Relaxed structures from a DFT study of these cases:
- the sublimation Ti2(OiPr)4Cl4(s) → Ti2(OiPr)4Cl4(g); molecular crystal, 2 formula units per primitive cell
- the sublimation 1/2 Ti2(OiPr)4Cl4(s) → TiC6Cl2H14O2(g); molecular crystal, 2 formula units per primitive cell
- gaseous Ti2(OiPr)4Cl4 in the saturated vapor over solid Ti2(OiPr)4Cl4; molecular crystal, 2 formula units per primitive cell
- gaseous TiC6Cl2H14O2 in the saturated vapor over solid Ti2(OiPr)4Cl4; molecular crystal, 2 formula units per primitive cell
- gaseous TiC6Cl2H14O2, the monomer of Ti2(OiPr)4Cl4; 2 formula units per primitive cell

They can include metastable forms, forms that only their symmetry keeps from distorting, and reference structures, such as a clean host or a free molecule. Many lattices were held, and may come from another functional.

The crystal (TiC6Cl2H14O2), relaxed in rev-vdW-DF2 with the lattice free:
{"group": "P2_1/c", "cell": {"a": 8.777, "b": 7.888, "c": 15.458, "beta": 91.18}, "sites": [["C", "4e", 0.0587, 0.1557, 0.7885], ["C", "4e", 0.0772, 0.104, 0.3987], ["C", "4e", 0.1088, 0.2111, 0.8788], ["C", "4e", 0.3661, 0.7073, 0.1556], ["C", "4e", 0.4559, 0.6714, 0.7137], ["C", "4e", 0.4636, 0.6094, 0.0927], ["Cl", "4e", 0.2714, 0.6711, 0.4106], ["Cl", "4e", 0.2732, 0.1842, 0.0842], ["H", "4e", 0.045, 0.5745, 0.1083], ["H", "4e", 0.063, 0.6823, 0.7237], ["H", "4e", 0.0791, 0.0191, 0.78], ["H", "4e", 0.1162, 0.0723, 0.4648], ["H", "4e", 0.1248, 0.225, 0.7399], ["H", "4e", 0.1396, 0.0228, 0.3535], ["H", "4e", 0.2319, 0.1863, 0.8875], ["H", "4e", 0.2998, 0.6185, 0.1957], ["H", "4e", 0.378, 0.5985, 0.7543], ["H", "4e", 0.3922, 0.526, 0.0518], ["H", "4e", 0.453, 0.0299, 0.372], ["H", "4e", 0.4659, 0.2432, 0.7433], ["H", "4e", 0.4753, 0.1979, 0.4494], ["H", "4e", 0.4781, 0.082, 0.8255], ["O", "4e", 0.0371, 0.1023, 0.9437], ["O", "4e", 0.2569, 0.6966, 0.6058], ["Ti", "4e", 0.1684, 0.5586, 0.5314]]}

A free molecule (12 C, 4 Cl, 28 H, 4 O and 2 Ti atoms), relaxed in rev-vdW-DF2:
50
pbc="F F F"
H -3.601 -0.21 3.713
H -4.584 0.865 2.684
H -4.442 1.192 4.437
H -2.143 3.762 2.795
H -3.56 3.605 3.873
H -3.71 3.232 2.13
H 3.601 0.21 -3.713
H 4.584 -0.865 -2.684
H 4.442 -1.192 -4.437
H 2.143 -3.762 -2.795
H 3.56 -3.605 -3.873
H 3.71 -3.232 -2.13
H -0.586 -0.299 3.689
H 1.021 -0.659 4.378
H 0.369 -1.68 3.068
H 1.667 2.314 2.068
H 1.818 1.785 3.766
H 0.205 2.129 3.083
H 0.586 0.299 -3.689
H -1.021 0.659 -4.378
H -0.369 1.68 -3.068
H -1.667 -2.314 -2.068
H -1.818 -1.785 -3.766
H -0.205 -2.129 -3.083
H -2.004 1.668 4.162
H 2.004 -1.668 -4.162
H 2.111 -0.125 2.224
H -2.111 0.125 -2.224
Cl -2.891 -1.04 0.363
Cl -1.741 2.501 -0.536
Cl 1.741 -2.501 0.536
Cl 2.891 1.04 -0.363
O -1.962 1.192 2.182
O 1.962 -1.192 -2.182
O 0.4 0.162 1.146
O -0.4 -0.162 -1.146
C -3.902 0.834 3.547
C -3.045 3.169 3.004
C 3.902 -0.834 -3.547
C 3.045 -3.169 -3.004
C 0.428 -0.651 3.451
C 1.197 1.712 2.859
C -0.428 0.651 -3.451
C -1.197 -1.712 -2.859
C -2.687 1.717 3.291
C 2.687 -1.717 -3.291
C 1.097 0.257 2.431
C -1.097 -0.257 -2.431
Ti -1.371 0.605 0.63
Ti 1.371 -0.605 -0.63

A free molecule (12 C, 4 Cl, 28 H, 4 O and 2 Ti atoms), relaxed in rev-vdW-DF2:
50
pbc="F F F"
H -3.415 -0.344 3.858
H -4.52 0.615 2.838
H -4.336 1.01 4.574
H -2.315 3.697 2.763
H -3.667 3.467 3.909
H -3.863 3.028 2.185
H 3.415 0.344 -3.858
H 4.52 -0.615 -2.838
H 4.336 -1.01 -4.574
H 3.667 -3.467 -3.909
H 3.863 -3.028 -2.185
H 2.315 -3.697 -2.763
H 0.522 -1.62 3.081
H -0.476 -0.273 3.708
H 1.163 -0.552 4.359
H 1.835 1.915 3.691
H 0.191 2.179 3.045
H 1.619 2.41 1.99
H 0.476 0.273 -3.708
H -1.163 0.552 -4.359
H -0.522 1.62 -3.081
H -1.619 -2.41 -1.99
H -1.835 -1.915 -3.691
H -0.191 -2.179 -3.045
H -1.956 1.666 4.184
H 1.956 -1.666 -4.184
H 2.172 -0.004 2.169
H -2.172 0.004 -2.169
Cl -2.835 -1.157 0.448
Cl -1.862 2.417 -0.52
Cl 1.862 -2.417 0.52
Cl 2.835 1.157 -0.448
O -1.956 1.133 2.218
O 1.956 -1.133 -2.218
O 0.422 0.192 1.133
O -0.422 -0.192 -1.133
C -3.805 0.667 3.673
C -3.158 3.044 3.03
C 3.805 -0.667 -3.673
C 3.158 -3.044 -3.03
C 0.546 -0.584 3.447
C 1.195 1.802 2.801
C -0.546 0.584 -3.447
C -1.195 -1.802 -2.801
C -2.675 1.633 3.342
C 2.675 -1.633 -3.342
C 1.148 0.336 2.397
C -1.148 -0.336 -2.397
Ti -1.379 0.554 0.658
Ti 1.379 -0.554 -0.658

A free molecule (6 C, 2 Cl, 14 H, 2 O and 1 Ti atoms), relaxed in rev-vdW-DF2:
25
pbc="F F F"
H 1.102 -2.519 1.461
H 1.276 -1.583 2.972
H 2.724 -2.022 2.019
H 2.14 1.674 1.247
H 3.355 0.535 1.893
H 1.889 0.917 2.843
H -0.477 -1.224 -1.787
H -1.235 -1.049 -3.396
H -2.192 -1.671 -2.023
H -1.07 2.503 -1.993
H -0.549 1.503 -3.378
H 0.189 1.253 -1.769
H 1.936 -0.562 0.143
H -2.756 0.722 -2.492
Cl -2.656 -1.249 2.143
Cl -1.706 2.319 2.166
O 0.169 -0.081 1.039
O -2.134 0.541 -0.566
C 1.669 -1.716 1.952
C 2.278 0.751 1.827
C -1.408 -0.958 -2.313
C -0.748 1.496 -2.295
C 1.552 -0.415 1.171
C -1.82 0.466 -1.962
Ti -1.529 0.368 1.096

A free molecule (6 C, 2 Cl, 14 H, 2 O and 1 Ti atoms), relaxed in rev-vdW-DF2:
25
pbc="F F F"
H 1.736 1.265 -1.119
H 1.651 0.291 -2.614
H 3.181 0.388 -1.692
H 1.762 -3.05 -0.836
H 3.219 -2.237 -1.477
H 1.718 -2.279 -2.448
H -0.513 2.235 0.488
H -1.381 3.107 1.784
H -2.214 2.73 0.249
H -1.307 -0.54 2.927
H -0.811 1.106 3.41
H 0.024 0.282 2.061
H 2.083 -0.806 0.231
H -2.927 1.161 2.069
Cl -2.048 -0.032 -2.77
Cl -2.233 -3.004 -0.592
O 0.254 -0.894 -0.664
O -2.186 0.102 0.502
C 2.085 0.342 -1.604
C 2.12 -2.195 -1.427
C -1.489 2.357 0.986
C -0.951 0.43 2.552
C 1.676 -0.882 -0.796
C -1.949 1.027 1.569
Ti -1.5 -0.905 -0.79
